Computed properties of Li2VSe2 (P-4m2)

The formula and the starting structure were drawn at random, so another structure may well be more stable.

How was it computed?
We optimised the atoms and lattice with plane-wave PBE in VASP, keeping the symmetry. We then ran r2SCAN (GPAW) on the result. For comparison we relaxed it with the machine-learned potential PET-OMat-S.

Computing times, on virtual CPUs of a shared server
Method | k-points | One run
PBE (VASP) | 9×9×6 | not given
r2SCAN (GPAW) | 9×9×6 | 1.7 min on 4 CPUs
PET-OMat-S | n/a | under 1 s on 1 CPU
One run is the wall time to compute the 5-atom cell from scratch, at fixed geometry with those k-points, plus any analysis of its bands, orbitals and charges, which differs between methods.

The density of states is a broadened average over interpolated bands, and can be 20% or more from the value at the Fermi level itself. Bulk Li2VSe2 was computed with parallel spins. At its relaxed geometry under PBE, the lower of two antiparallel starts ends within 15 meV per magnetic atom, so the true order is left open.

What does the calculation predict?
Property | PBE | PET-OMat-S | r2SCAN
Formation energy (eV/atom) | −0.823 | −0.837 | n/a
Spin moment per atom (μB) | 0.60 | n/a | 0.60
Volume per atom (Å³) | 21.46 | 21.42 | n/a
Bulk modulus (GPa) | n/a | 29 | n/a
Density of states at E_F (states/eV per atom) | 0.42 | n/a | 0.28

It has no band gap in PBE, and the states at the Fermi level are mainly V d.

What is known of its stability?
At 0 K, PET-OMat-S finds no imaginary vibration in a supercell of 40 atoms.

Where are the atoms?
The crystal is tetragonal (P-4m2). Its primitive cell in POSCAR format:
Li2VSe2
1.0
4.227 0 0
0 4.227 0
0 0 6.0058
Li V Se
2 1 2
Direct
0 0 0.5
0 0 0
0.5 0.5 0.5
0.5 0 0.734
0 0.5 0.266